Relaxed surfaces of In14HgSe14 (R3)

Miller indices refer to the conventional cell with roughly a = 10.7 Å, c = 26.9 Å. A slab's termination, or an adsorbate's site, needn't be the most stable one. Unless it was free, the lattice is the bulk crystal's, which may come from another functional.

A (0001) slab (2 Hg, 28 In and 28 Se atoms), relaxed in r2SCAN+rVV10 with the first 22 atoms held:
58
Lattice="10.6944 0 0 -5.3472 9.2616 0 0 0 30.4036" pbc="T T F"
Se 4.593 0.845 12.479
Se 7.667 3.555 12.479
Se 3.782 4.862 12.479
Se 0 6.174 12.619
Se 0.799 2.175 12.663
Se -3.863 7.482 12.663
Se 3.064 8.866 12.663
In 5.347 3.087 14.348
Se 0 0 16.113
Se -0.813 3.969 16.056
Se 2.316 6.573 16.056
Se -1.503 7.981 16.056
Se 6.921 1.317 16.235
Se 3.027 2.609 16.235
Se 6.093 5.335 16.235
In 0 6.174 17.332
In 0.652 2.221 17.397
In -3.749 7.586 17.397
In 3.097 8.715 17.397
In 4.599 0.821 17.477
In 7.684 3.573 17.477
In 3.758 4.868 17.477
Se 2.313 0.424 7.22
Se 9.171 1.791 7.22
Se 4.558 7.046 7.22
Se 5.347 3.087 7.292
Se 1.533 4.431 7.292
Se -2.277 5.718 7.292
Se 0.744 8.374 7.292
In 0 0 8.466
In 6.906 1.321 8.499
In 3.038 2.621 8.499
In 6.098 5.32 8.499
In -0.753 3.949 8.55
In 2.304 6.635 8.55
In -1.551 7.94 8.55
Hg 0 0 11.118
In 6.968 1.265 11.276
In 2.959 2.595 11.276
In -0.611 3.927 11.346
In 6.115 5.402 11.276
In 2.252 6.769 11.346
In -1.641 7.828 11.346
Hg 0 6.174 19.991
In 0.762 2.314 20.174
In -3.725 7.444 20.174
In 2.962 8.765 20.174
In 4.695 0.834 20.274
In 7.624 3.649 20.274
In 3.722 4.778 20.274
Se 2.269 0.459 21.421
Se 9.162 1.735 21.421
Se 4.611 7.067 21.421
Se 5.347 3.087 21.503
Se 1.496 4.397 21.551
Se -2.288 5.768 21.551
Se 0.792 8.359 21.551
In 0 0 23.423

A (12-32) slab (4 Hg, 56 In and 56 Se atoms), relaxed in r2SCAN+rVV10 with the first 43 atoms held:
116
Lattice="15.2135 0 0 7.3395 17.0866 0 0 0 27.6301" pbc="T T F"
Se 14.939 0.377 11.819
Se 2.982 2.819 11.896
Se 6.035 5.37 11.877
Se 9.357 7.653 11.881
Se 15.765 12.734 11.902
Se 19.024 15.051 11.88
Se 12.504 10.246 11.954
Se 6.796 1.006 12.087
Se 10.057 3.488 12.052
Se 13.2 6.076 12.148
Se 16.514 8.359 12.117
Se 19.594 10.94 12.088
Se 10.863 15.783 12.121
Se 7.591 13.349 12.16
In 20.077 17.07 13.231
In 15.984 2.33 13.318
In 7.143 7.352 13.3
In 3.858 4.844 13.359
In 10.313 9.631 13.355
In 13.609 12.216 13.406
In 16.914 14.612 13.417
In 7.525 3.455 13.689
In 5.421 9.451 13.941
In 8.731 11.847 13.944
Hg 14.427 4.384 13.995
In 11.186 2.142 14.061
In 12.062 14.444 14.059
In 15.174 16.67 14.118
In 17.457 6.963 14.188
Se 14.761 10.652 15.204
Se 1.839 0.842 15.267
Se 4.986 3.435 15.339
Se 8.248 5.923 15.287
Se 11.506 8.24 15.266
Se 18.018 13.094 15.282
Se 21.07 15.646 15.263
Se 9.879 13.764 15.438
Se 8.996 1.548 15.502
Se 12.076 4.129 15.474
Se 15.286 6.538 15.546
Se 18.559 8.972 15.506
Se 6.618 11.282 15.473
Se 13.021 16.352 15.534
In 10.704 2.235 6.849
In 17.496 7.085 6.757
In 11.864 14.833 6.932
Se 6.2 11.992 7.058
In 5.422 9.775 7.932
In 14.002 4.955 8.039
In 8.536 12.144 7.958
Se 6.872 7.644 8.248
Se 12.475 0.274 8.336
Se 15.565 2.903 8.278
Se 11.51 4.785 8.299
Se 3.784 4.977 8.346
Se 14.965 7.291 8.337
Se 18.126 9.713 8.312
Se 10.148 10.159 8.347
Se 16.772 14.619 8.343
Hg 6.261 1.732 8.42
Se 13.402 12.411 8.435
Se 9.188 14.553 8.351
Se 4.317 0.234 8.614
Se 8.287 3.085 8.641
In 15.208 10.415 9.748
In 17.901 16.376 9.827
In 4.923 6.68 9.9
In 14.78 14.219 9.856
In 13.706 1.812 9.993
In 1.892 4.3 10.022
In 8.302 9.115 9.958
In 11.503 11.788 10.094
In 9.041 1.467 10.613
In 12.976 16.166 10.608
In 12.3 4.033 10.8
In 18.71 8.841 10.783
In 9.805 13.792 10.837
In 15.446 6.328 10.855
Hg 6.787 11.104 10.913
In 15.796 12.647 16.54
In 12.515 10.273 16.573
In 18.91 15.215 16.638
In 14.845 0.566 16.668
In 5.961 5.433 16.67
In 9.357 7.903 16.691
In 2.746 2.827 16.781
Hg 14.272 14.71 17.179
In 13.203 2.642 17.357
In 16.487 5.06 17.381
In 4.322 7.47 17.446
In 7.76 9.978 17.426
In 10.903 12.341 17.391
In 10.098 0.26 17.563
In 12.998 6.34 17.68
In 7.252 13.993 17.674
Se 7.759 16.511 18.87
Se 14.494 4.301 18.97
Se 6.651 4.445 19.041
Se 17.686 6.705 19.036
Se 13.208 9.361 19.002
Se 8.989 11.631 19.026
Se 19.636 14.175 19.027
Se 11.424 1.819 19.094
Se 3.57 2.044 19.07
Se 10.045 7.011 19.116
Se 5.981 8.874 19.123
Se 12.325 13.806 19.133
Se 16.424 11.814 19.186
Se 15.564 16.283 19.197
In 7.51 6.776 19.376
In 13.848 11.804 19.359
In 17.134 14.316 19.405
In 1.108 1.843 20.406
In 3.987 4.47 20.585
In 10.618 9.556 20.611
In 20.554 16.847 20.551

A (10-11) slab (2 Hg, 28 In and 28 Se atoms), relaxed in r2SCAN+rVV10 with the first 27 atoms held:
58
Lattice="10.6944 0 0 -5.3472 9.4068 0 0 0 31.5599" pbc="T T F"
In 0.652 0.113 11.893
In 0 6.355 12.076
Se 2.319 4.437 12.247
In 4.723 3.275 12.259
Se 1.574 8.719 13.128
In 4.599 0.648 13.19
In 8.311 3.631 13.545
Se 6.146 5.063 13.49
Se 5.347 9.036 14.413
In 8.445 1.021 14.507
In 1.619 4.065 14.796
Se -0.755 5.326 14.808
In 1.598 1.392 15.574
Se -1.503 9.402 15.641
Se 3.064 5.907 15.919
Hg 5.347 4.311 16.054
In 5.347 1.793 16.929
Se 7.663 0.457 16.971
Se 6.831 6.361 17.226
In -1.636 5.03 17.31
Se 0.746 1.033 18.082
In 9.106 2.36 18.115
In 2.26 5.384 18.331
Se 0 6.748 18.476
In 2.337 2.785 19.339
Se 4.534 1.312 19.431
In 6.112 5.75 19.644
Hg 8.802 0.637 7.107
Se 6.72 2.181 7.064
Se -3.124 7.439 7.72
In -4.892 9.21 8.138
Se 1.508 2.326 8.428
In 4.229 1.758 8.67
In -1.373 8.477 9.252
Se 0.878 7.204 9.435
In 7.374 2.417 9.619
Se 5.2 3.941 9.804
Se 4.617 8 10.337
In 2.238 9.168 10.541
In 0.77 2.679 10.944
Se -1.559 4.018 10.941
Se -2.289 8.342 11.851
Se 3.781 7.061 19.819
In 6.062 3.096 20.578
Se 8.403 1.875 20.706
In 10.685 0.004 20.874
In -0.551 6.292 21.012
Se -2.999 7.48 21.034
Se 1.64 2.34 21.935
In -0.699 3.671 21.953
In 2.917 6.991 22.378
Se 0.63 8.027 22.503
In 3.273 4.223 22.777
Se 5.305 2.6 23.185
In 6.508 6.805 23.255
Se 4.636 8.418 23.765
In 7.209 4.221 23.967
Se -1.309 3.153 24.457

A (12-35) slab (4 Hg, 56 In and 56 Se atoms), relaxed in r2SCAN+rVV10 with the first 56 atoms held:
116
Lattice="10.8203 0 0 5.2849 27.7967 0 0 0 25.2225" pbc="T T F"
Se 12.716 26.431 10.15
Se 8.358 2.557 10.206
Se 8.917 6.496 10.163
Se 10.498 14.462 10.168
Se 11.35 18.368 10.227
Se 12.087 22.404 10.272
Hg 6.39 25.529 10.349
In 4.334 13.611 10.364
In 5.182 17.608 10.39
In 1.978 1.575 10.465
In 2.734 5.723 10.515
In 3.564 9.459 10.492
In 5.798 21.599 10.603
In 5.525 3.064 11.15
In 8.372 0.437 11.845
In 9.737 8.435 11.812
In 10.596 12.348 11.759
In 9.111 4.504 11.895
In 11.241 16.303 11.919
In 12.087 20.296 11.936
In 12.82 24.42 11.866
Se 4.258 11.516 12.046
Se 2.711 3.578 12.102
Se 5.003 15.546 12.077
Se 7.439 27.394 12.138
Se 3.621 7.497 12.19
Se 5.867 19.457 12.152
Se 6.649 23.459 12.2
Se 9.72 20.772 13.022
Se 7.431 8.921 13.076
Se 8.358 12.843 13.132
Se 8.917 16.782 13.089
Se 10.498 24.748 13.094
Se 6.065 0.858 13.153
Se 6.802 4.893 13.198
In 10.717 0.098 13.317
Hg 11.926 8.019 13.275
In 15.155 23.898 13.291
In 12.799 11.862 13.392
In 13.554 16.009 13.441
In 14.384 19.745 13.418
In 11.333 4.089 13.529
In 5.525 13.35 14.076
In 9.737 18.721 14.738
In 10.596 22.635 14.685
In 7.535 6.91 14.792
In 8.372 10.723 14.771
In 9.111 14.79 14.822
In 11.241 26.589 14.846
In 6.802 2.786 14.862
Se 2.711 13.864 15.028
Se 4.258 21.803 14.972
Se 5.003 25.832 15.003
Se 0.582 1.947 15.078
Se 2.154 9.884 15.064
Se 3.621 17.783 15.116
In 2.957 3.461 6.531
In 4.66 11.673 6.664
In 6.105 19.35 6.697
Se 8.222 25.107 6.694
Se 10.32 0.134 7.197
Se 10.94 4.138 7.237
Se 12.806 16.151 7.244
Se 12.003 8.002 7.283
Se 12.548 12.031 7.311
In 10.572 18.023 7.312
Se 13.935 19.98 7.295
Se 14.793 23.828 7.284
In 7.264 27.233 7.638
In 6.528 23.53 7.678
In 3.666 7.499 7.777
Se 5.302 9.303 8.446
Se 3.693 1.085 8.515
Se 4.432 5.171 8.49
Se 7.503 21.373 8.567
Hg 7.1 15.156 8.837
In 14.96 25.955 8.828
In 10.643 2.238 8.933
In 12.835 14.093 8.885
Se 7.397 17.605 8.932
In 13.706 17.925 8.916
In 11.258 6.031 9.027
In 12.122 10.14 9.048
Se 6.443 12.805 9.026
In 14.332 21.797 9.093
Se 9.71 10.483 10.075
Se 1.374 5.902 15.15
Hg 11.992 18.238 16.042
In 9.882 6.487 16.195
In 10.657 10.298 16.235
In 9.069 2.278 16.315
Se 6.353 11.273 16.27
In 12.821 22.324 16.262
In 13.532 26.333 16.284
In 11.257 14.171 16.423
Se 7.159 15.212 16.594
Se 8.782 23.004 16.604
Se 9.472 26.981 16.634
Se 4.98 3.133 16.717
Se 5.743 7.271 16.71
Se 7.992 19.079 16.897
In 5.488 23.94 17.341
In 6.587 4.991 17.396
In 8.951 16.713 17.538
In 9.786 20.85 17.477
Se 9.061 4.468 17.915
Se 10.083 8.377 17.926
Se 13.379 24.245 17.916
Se 8.697 0.382 18.027
Se 10.746 12.253 18.007
Se 12.194 20.387 18.032
Se 11.38 16.338 18.095
In 7.206 9.291 18.391
In 7.679 12.706 18.444
In 10.182 25.007 18.52
In 5.628 0.86 18.604

A (0001) slab (2 Hg, 28 In and 28 Se atoms), relaxed in r2SCAN+rVV10 with the first 22 atoms held:
58
Lattice="10.6944 0 0 -5.3472 9.2616 0 0 0 30.427" pbc="T T F"
Hg 5.347 3.087 12.819
In 1.619 4.357 13
In -2.384 5.681 13
In 0.765 8.485 13
In 2.26 0.585 13.086
In 9.058 1.665 13.086
In 4.723 7.012 13.086
Se -0.755 3.932 14.187
Se 2.319 6.642 14.187
Se -1.565 7.949 14.187
Se 0 0 14.327
Se 6.831 1.308 14.371
Se 3.064 2.692 14.371
Se 6.146 5.262 14.371
In 0 6.174 16.056
Se 2.316 0.399 17.764
Se 9.191 1.807 17.764
Se 5.347 3.087 17.821
Se 4.534 7.056 17.764
Se 1.574 4.404 17.943
Se -2.32 5.696 17.943
Se 0.746 8.422 17.943
In 0 0 7.006
Se 4.545 0.879 8.869
Se 7.661 3.496 8.869
Se 3.836 4.887 8.869
Se 0 6.174 8.93
Se 0.722 2.204 8.988
Se -3.8 7.535 8.988
Se 3.078 8.785 8.988
In 5.347 3.087 10.163
In 1.589 4.473 10.206
In -2.268 5.649 10.206
In 0.679 8.401 10.206
In 2.336 0.495 10.299
In 9.098 1.776 10.299
In 4.607 6.991 10.299
In 0 0 19.044
In 6.95 1.428 19.145
In 3.109 2.528 19.145
In 5.983 5.305 19.145
In -0.752 3.903 19.208
In 2.343 6.659 19.208
In -1.591 7.961 19.208
Hg 0 0 21.695
In 6.917 1.283 21.941
In 3 2.629 21.941
In 6.124 5.349 21.941
In -0.72 3.916 21.993
In 2.316 6.68 21.993
In -1.596 7.927 21.993
Se 4.589 0.892 23.136
Se 7.628 3.528 23.136
Se 3.825 4.842 23.136
Se 0.777 2.181 23.2
Se 0 6.174 23.152
Se -3.847 7.498 23.2
Se 3.07 8.844 23.2

A (3-1-24) slab (4 Hg, 56 In and 56 Se atoms), relaxed in r2SCAN+rVV10 with the first 58 atoms held:
116
Lattice="10.8203 0 0 -0.2504 26.2463 0 0 0 25.1572" pbc="T T F"
In 1.978 1.419 10.331
In 3.564 5.184 10.269
In 8.019 16.268 10.438
In 0.263 23.702 10.377
In 5.182 8.883 10.494
Hg 6.39 12.678 10.504
In 9.619 20.168 10.491
Se 5.867 6.353 10.836
Se 7.439 10.116 10.841
Se 8.906 13.851 10.775
Se 1.114 21.293 10.83
Se 4.258 2.685 10.903
Se 10.288 17.622 10.93
Se 2.46 25.136 10.87
In 5.274 26.2 11.065
Se 0.529 8.535 11.19
Se 6.552 23.458 11.212
Se 8.358 1.007 11.26
Se 9.72 4.851 11.318
Se 1.895 12.269 11.332
Se 3.381 16.059 11.261
Se 4.962 19.789 11.277
In 1.266 5.996 11.626
In 5.705 17.271 11.619
In 10.596 2.389 11.732
In 2.837 9.82 11.679
In 4.201 13.559 11.744
In 8.861 24.718 11.723
In 7.284 20.953 11.789
In 7.263 10.184 13.43
In 8.849 13.949 13.368
In 5.798 6.222 13.476
In 2.484 25.033 13.537
In 4.334 2.687 13.59
In 10.466 17.649 13.593
Hg 0.855 21.444 13.603
Se 6.649 3.812 13.929
Se 0.331 15.118 13.935
Se 1.904 18.881 13.94
Se 3.371 22.617 13.874
Se 5.003 0.141 14.029
Se 7.996 7.655 13.97
Se 9.542 11.45 14.002
In -0.01 8.719 14.164
Se 1.267 5.977 14.311
Se 5.814 17.301 14.289
Se 10.498 2.309 14.376
Se 2.822 9.773 14.359
Se 4.185 13.616 14.417
Se 7.18 21.035 14.431
Se 8.666 24.824 14.36
In 6.551 14.762 14.725
In 0.17 26.037 14.718
In 3.576 7.237 14.822
In 5.061 11.154 14.831
In 8.121 18.585 14.778
In 9.486 22.325 14.843
In 1.999 3.473 14.888
Se 6.658 12.412 7.578
Se 2.973 18.315 7.647
Se 2.002 1.368 7.712
Se 3.507 5.168 7.654
Se 7.972 16.365 7.734
Se 0.125 23.922 7.689
In 10.5 0.277 7.817
In 2.573 7.602 7.772
Se 4.954 8.848 7.812
Se 1.331 14.715 7.798
In 0.214 17.362 7.809
Se 9.464 20.22 7.771
In 8.619 22.746 7.794
Hg 0.952 4.067 7.888
Se 10.42 11.108 7.919
In 4.28 11.38 7.94
In 5.813 14.784 7.927
In 7.138 18.905 7.894
Se 3.988 22.335 7.948
Se 7.232 3.624 8.112
Se 8.73 7.385 8.065
Se 5.597 26.115 8.06
In 0.045 8.663 8.491
In 6.079 23.644 8.536
In 7.982 1.271 8.56
In 9.348 4.972 8.62
In 3.411 15.961 8.618
In 1.698 12.282 8.666
In 4.63 20.001 8.654
In 0.699 14.904 16.543
In 1.982 18.862 16.527
In 3.749 22.549 16.456
In 8.506 7.356 16.654
In 10.067 11.273 16.664
In 5.408 26.133 16.688
Hg 7.326 3.559 16.778
Se 7.785 1.085 17.209
Se 9.353 5.083 17.179
Se 10.591 8.829 17.172
Se 1.33 12.577 17.27
In 8.997 15.977 17.332
In 10.399 19.993 17.338
In 1.194 23.531 17.289
Se 5.822 23.689 17.298
In 3.113 0.924 17.445
In 4.774 4.566 17.43
In 5.991 8.383 17.39
In 7.516 12.142 17.408
Se 6.651 14.664 17.43
Se 0.42 26.047 17.404
Se 2.265 3.438 17.517
Se 3.687 7.164 17.472
Se 5.182 10.95 17.51
In 5.126 17.526 17.508
Se 8.159 18.525 17.497
Se 3.991 20.151 17.453
Se 2.373 16.54 17.593
Se 9.554 22.446 17.556

A (3-1-27) slab (5 Hg, 70 In and 70 Se atoms), relaxed in r2SCAN+rVV10 with the first 58 atoms held:
145
Lattice="18.5962 0 0 2.9294 18.364 0 0 0 26.9526" pbc="T T F"
In 14.701 1.395 11.9
Se 18.282 6.526 11.899
Se 2.831 9.16 11.939
In 8.472 11.823 11.883
Se 8.959 14.459 11.881
In 11.644 14.475 11.927
Se 12.057 1.423 11.992
In 17.833 3.895 12.042
Se 15.188 3.995 11.989
In 2.365 6.516 11.963
In 5.499 9.295 11.995
Se 5.832 11.919 12.039
In 14.599 17.141 12.023
Se 11.925 17.104 12.051
In 18.444 9.52 12.324
In 19.079 15.122 12.524
Se 6.349 1.91 12.572
Se 12.489 7.092 12.618
In 12.812 9.668 12.613
In 15.941 12.506 12.6
Se 3.122 15.024 12.635
Se 6.259 17.631 12.626
In 6.664 4.484 12.689
In 9.897 7.19 12.733
Se 15.473 9.862 12.704
Se 18.607 12.503 12.731
In 3.665 17.611 12.711
Hg 3.572 2.04 12.797
Se 9.35 4.578 12.754
Se 15.254 0.851 14.458
In 17.94 0.867 14.505
In 5.33 6.151 14.477
Se 8.911 11.282 14.476
In 11.59 11.272 14.541
Se 12.056 13.917 14.516
In 17.698 16.58 14.46
In 2.299 3.533 14.6
Se 18.221 3.496 14.628
Se 2.686 6.179 14.569
In 8.462 8.651 14.619
Se 5.817 8.752 14.566
In 14.724 14.052 14.572
Se 15.057 16.676 14.617
In 9.073 14.276 14.902
In 6.778 1.515 15.101
Se 15.575 6.666 15.149
Se 9.418 1.417 15.213
Se 12.554 4.023 15.204
Se 3.118 11.849 15.195
In 3.441 14.424 15.19
In 6.57 17.263 15.177
In 9.96 4.003 15.288
In 15.889 9.241 15.266
Se 18.575 9.334 15.331
In 19.122 11.947 15.31
Se 6.102 14.618 15.282
Se 9.236 17.259 15.308
Hg 12.798 6.797 15.374
Se 15.527 15.881 7.27
Se 15.782 0.281 7.506
Se 3.171 5.628 7.533
Se 6.324 8.131 7.518
Se 9.407 10.811 7.453
Se 18.769 2.939 7.565
Se 12.394 13.429 7.551
In 19.193 5.494 8.036
In 3.806 8.156 8.034
In 9.749 13.352 7.953
In 16.17 2.844 8.104
Hg 6.741 10.838 8.131
In 13.059 15.937 8.119
In 16.14 18.233 8.069
In 2.868 15.246 8.275
Se 12.202 4.247 8.793
Se 9.192 1.73 8.865
Se 8.85 17.728 9.095
Se 15.052 7.233 9.17
Se 18.21 9.814 9.245
Se 5.665 15.089 9.334
In 11.705 1.787 9.393
In 17.568 7.322 9.406
In 2.177 9.965 9.422
Se 2.662 12.49 9.426
In 8.248 15.285 9.386
In 14.615 4.766 9.516
In 5.246 12.554 9.515
In 11.348 17.712 9.523
In 9.388 4.544 9.58
Se 3.298 2.327 10.023
In 9.86 10.311 10.005
Se 15.604 12.877 10.035
Se 18.627 15.558 9.986
In 3.655 4.884 10.118
Se 6.288 5.062 10.105
In 6.771 7.686 10.097
Se 9.416 7.706 10.132
Se 12.494 10.255 10.053
In 12.989 12.837 10.102
Se 3.127 18.13 10.132
In 19.088 18.124 10.144
In 0.717 2.369 10.192
Hg 15.822 15.573 10.221
In 5.373 3.064 16.979
In 8.455 5.633 17.035
In 20.762 16.078 17.023
Se 18.318 0.343 17.1
In 2.363 0.483 17.057
Se 5.822 5.663 17.064
In 11.492 8.346 17.113
In 14.573 10.906 17.076
Se 11.921 10.955 17.148
In 17.687 13.444 17.121
Se 15.049 13.503 17.142
Se 18.102 16.063 17.057
Se 2.739 3.08 17.193
Se 8.841 8.244 17.201
In 16.251 5.958 17.565
In 10 0.653 17.68
In 15.237 0.84 17.715
In 12.917 3.55 17.729
In 19.42 8.318 17.741
Hg 4.086 10.762 17.776
In 6.83 13.678 17.754
In 9.996 16.472 17.784
Se 3.317 8.342 17.902
Se 6.602 11.206 17.865
Se 9.409 13.982 17.862
Se 18.72 5.891 18.037
Se 12.51 16.55 18.019
Se 12.415 1.114 18.427
Se 15.399 3.65 18.377
In 14.593 7.769 19.046
In 8.431 2.562 19.096
In 11.375 5.386 19.142
In 17.825 10.223 19.148
In 2.444 12.679 19.078
In 5.267 15.57 19.11
In 8.349 18.285 19.147
Se 5.821 2.479 19.609
Se 15.177 10.309 19.619
Se 18.326 12.79 19.605
Se 2.698 15.442 19.552
Se 5.761 18.14 19.628
Se 8.805 5.118 19.703
Se 12 7.859 19.755
